Relaxed structures from a DFT study of the reaction O-Hf(C5H5)(NMe2)2* + NH3 → O-Hf(C5H5)(NH2)(NMe2)* + HNMe2 (co-reactant's ligand exchange; following O-H* + HfCp(NMe2)3 → O-Hf(C5H5)(NMe2)2* + HNMe2; the grafted Hf is bonded to one O of the surface) on α-cristobalite SiO2(101) with 4.9 single silanols per nm²

They can include metastable forms and reference structures, such as a clean host or a free molecule. Learned potentials proposed many of the starting structures, and made any amorphous part.

A slab (C7H28HfN2O64Si32), relaxed in r2SCAN+rVV10 with the first 40 atoms held:
134
Lattice="12.8567 0 0 -2.0524 12.6918 0 0 0 25" pbc="T T F"
H 7.08 2.814 6
H 3.353 5.987 6
H -0.375 9.16 6
H 8.755 12.333 6
H 1.73 0.184 6.474
H 10.859 3.357 6.474
H 7.132 6.53 6.474
H 3.405 9.703 6.474
O 5.86 1.102 7.332
O 2.133 4.275 7.332
O 11.262 7.448 7.332
O 7.535 10.621 7.332
Si 6.589 2.542 7.355
Si 2.862 5.715 7.355
Si -0.866 8.888 7.355
Si 8.264 12.061 7.355
Si 2.254 0.294 7.843
O 9.266 0.518 7.774
Si 11.383 3.467 7.843
O 5.539 3.691 7.774
Si 7.656 6.64 7.843
O 1.812 6.864 7.774
Si 3.929 9.813 7.843
O 10.942 10.037 7.774
O 0 2.816 7.898
O 9.129 5.989 7.898
O 5.402 9.162 7.898
O 1.675 12.335 7.898
Si 5.232 0.017 8.345
O 2.383 1.84 8.29
Si 1.505 3.19 8.345
O 11.512 5.013 8.29
Si 10.634 6.363 8.345
O 7.785 8.186 8.29
Si 6.907 9.536 8.345
O 4.058 11.358 8.29
O 7.806 2.577 8.414
O 4.078 5.75 8.414
O 0.351 8.923 8.414
O 9.48 12.096 8.414
Si 10.774 11.237 8.845
Si 9.111 1.72 8.856
O 10.407 2.682 8.862
Si 5.374 4.889 8.865
O 6.68 5.845 8.863
Si 1.651 8.067 8.851
O 2.954 9.02 8.865
O -0.775 12.186 8.867
O 5.248 0.647 9.835
O 1.508 3.869 9.797
O 10.663 7.003 9.825
O 6.947 10.166 9.826
O 10.514 10.647 10.325
O 8.983 1.154 10.368
O 5.177 4.342 10.376
O 1.453 7.512 10.358
O 9.177 5.345 11.22
O 5.474 8.504 11.238
Si 4.587 0.442 11.298
O 0.124 2.184 11.257
Si 0.878 3.622 11.252
Si 9.974 6.754 11.255
Si 6.265 9.92 11.258
O 1.731 11.719 11.265
O 3.6 1.663 11.637
O -0.176 4.809 11.584
O 8.955 7.963 11.583
O 5.252 11.136 11.566
Si 11.035 10.844 11.84
Si 9.433 1.382 11.911
Si 5.62 4.525 11.929
Si 1.909 7.729 11.894
O -0.354 10.193 11.984
O 10.915 0.826 12.238
O 7.11 3.943 12.158
O 3.379 7.127 12.158
O -1.67 12.404 12.216
O 9.492 2.951 12.289
O 2.064 3.712 12.324
O 5.739 6.098 12.318
O 2.021 9.29 12.301
Si 1.154 10.657 12.337
O 5.771 0.4 12.411
Si 12.493 1.136 12.4
Si 8.654 4.324 12.373
O 11.116 6.766 12.404
Si 4.929 7.488 12.384
O 7.413 9.935 12.4
Si -0.401 5.92 12.737
Si 8.738 9.073 12.742
Si 5.06 12.247 12.731
O 8.365 0.576 12.822
Si 3.29 2.752 12.831
O 0.851 6.943 12.839
O 10.006 10.074 12.831
O 4.605 3.734 12.899
O 8.892 5.045 13.825
O 5.135 8.223 13.836
O 1.24 11.327 13.802
O 0.022 1.741 13.863
H 0.995 1.879 14.015
H 9.802 4.999 14.149
H 4.887 10.516 14.107
O 2.801 2.065 14.166
O -0.724 5.197 14.165
H 8.678 7.395 14.215
H 6.044 8.216 14.167
O 8.429 8.327 14.16
O 4.898 11.48 14.161
H -0.291 4.353 14.334
H -1.533 12.605 15.126
H 3.4 1.414 15.245
H 5.63 0.341 15.255
H 1.845 8.675 15.282
Hf 0.865 11.604 15.673
N -1.088 12.008 15.823
H 5.561 1.992 15.899
C 5.258 0.955 16.074
C 1.662 9.309 16.137
N 3.789 0.864 16.151
H 3.618 10.34 16.414
H -1.809 11.635 16.423
H -0.485 8.93 16.592
C 2.598 10.184 16.737
C 0.432 9.449 16.825
H 5.712 0.604 17.003
H 3.605 2.66 17.243
H 2.178 1.602 17.279
C 3.266 1.621 17.299
C 1.951 10.851 17.807
C 0.615 10.397 17.863
H 3.616 1.189 18.239
H 2.403 11.58 18.463
H -0.142 10.732 18.557
